Relaxed point defects in AlBN2 (Pna21)

Each is one defect in a periodic cell, named by the atoms that it adds and removes. Nearby atoms may have rearranged, and its site needn't be the most stable one. Unless it was free, the lattice is the bulk crystal's, which may come from another functional.

One N vacancy (Al32B32N63, net moment 1 μB), relaxed in r2SCAN:
127
Lattice="0 5.7328 -9.126 0 0 -18.2521 -9.7438 -5.7328 0" pbc="T T T"
Al -7.977 0.659 -25.219
Al -5.37 2.141 -25.14
B -2.787 3.564 -25.077
B -0.36 4.938 -24.929
N -2.703 3.424 -23.502
N -0.278 5.115 -23.409
N -7.873 0.849 -23.275
N -5.414 1.992 -23.257
Al -6.86 -0.688 -22.881
Al -9.269 -2.192 -22.823
B -4.54 0.707 -22.819
B -2.109 2.148 -22.813
N -4.619 0.566 -21.23
N -2.196 2.299 -21.23
N -9.209 -2.001 -20.957
N -6.778 -0.857 -20.984
Al -7.769 0.697 -20.57
Al -2.896 0.697 -20.572
Al -5.341 2.162 -20.579
Al -0.466 2.176 -20.611
B -7.64 -2.146 -20.533
B -5.211 -0.71 -20.538
B -2.788 3.576 -20.524
B -0.342 5.028 -20.518
N -7.55 -2.288 -18.948
N -5.118 -0.566 -18.946
N -2.699 3.429 -18.939
N -0.254 5.178 -18.936
N -7.833 0.863 -18.686
N -2.956 0.861 -18.692
N -5.401 2.002 -18.693
N -0.529 2.043 -18.741
B -9.345 -4.903 -18.392
B -6.957 -3.564 -18.256
Al -4.4 -2.159 -18.286
Al -9.277 -2.149 -18.295
Al -6.84 -0.696 -18.289
Al -1.946 -0.679 -18.264
B -4.526 0.71 -18.251
B -2.1 2.155 -18.261
N -7.086 -3.46 -16.675
N -4.609 0.561 -16.661
N -2.141 2.273 -16.672
N -9.223 -2.018 -16.414
N -4.347 -2.015 -16.401
N -6.779 -0.871 -16.409
N -1.871 -0.842 -16.376
Al -0.379 2.032 -16.093
B -7.663 -2.174 -15.981
B -5.21 -0.719 -15.967
Al -7.767 0.694 -16.012
Al -2.886 0.701 -15.99
Al -5.331 2.16 -16.015
B -2.745 3.565 -15.968
B -0.343 5.003 -15.972
N -7.57 -2.314 -14.392
N -5.127 -0.572 -14.379
N -2.682 3.422 -14.385
N -0.254 5.155 -14.384
N -0.534 1.966 -14.151
N -7.833 0.855 -14.126
N -2.97 0.853 -14.114
N -5.398 2.001 -14.131
Al -9.302 -2.194 -13.755
B -9.416 -5.033 -13.659
B -6.992 -3.597 -13.706
Al -4.431 -2.179 -13.733
Al -6.856 -0.718 -13.743
Al -2.006 -0.719 -13.689
B -4.536 0.709 -13.684
B -2.088 2.142 -13.695
N -9.498 -5.158 -12.077
N -7.067 -3.441 -12.108
N -4.623 0.568 -12.097
N -2.174 2.302 -12.095
N -9.223 -2 -11.851
N -6.781 -0.87 -11.857
N -4.352 -2.007 -11.847
N -1.922 -0.861 -11.816
Al -7.753 0.702 -11.493
B -7.656 -2.158 -11.415
B -5.213 -0.713 -11.41
Al -2.898 0.71 -11.438
Al -5.328 2.172 -11.445
Al -0.456 2.174 -11.426
B -2.765 3.585 -11.403
B -0.335 5.028 -11.417
N -7.564 -2.296 -9.822
N -5.123 -0.563 -9.822
N -2.668 3.453 -9.805
N -0.222 5.219 -9.788
N -7.81 0.889 -9.607
N -2.958 0.872 -9.556
N -5.389 2.015 -9.561
N -0.518 2.026 -9.542
Al -4.421 -2.166 -9.165
Al -6.848 -0.694 -9.181
Al -1.98 -0.703 -9.168
B -9.401 -5.014 -9.116
B -6.971 -3.578 -9.125
Al -9.278 -2.131 -9.143
B -4.531 0.717 -9.124
B -2.089 2.167 -9.113
N -9.492 -5.172 -7.532
N -7.06 -3.434 -7.537
N -4.623 0.562 -7.541
N -2.182 2.303 -7.525
N -9.212 -1.985 -7.255
N -4.345 -2.016 -7.287
N -6.822 -0.85 -7.297
N -1.908 -0.871 -7.284
Al -2.899 0.695 -6.888
Al -0.457 2.162 -6.879
B -7.647 -2.154 -6.84
B -5.224 -0.703 -6.848
N -7.556 -2.303 -5.257
N -5.129 -0.571 -5.264
N -2.966 0.854 -5.004
N -0.527 1.998 -4.995
B -9.405 -5.033 -4.568
B -6.958 -3.575 -4.567
Al -4.411 -2.168 -4.611
Al -1.976 -0.708 -4.605
N -9.49 -5.166 -2.981
N -7.048 -3.424 -2.982
N -4.336 -2.003 -2.723
N -1.899 -0.857 -2.717
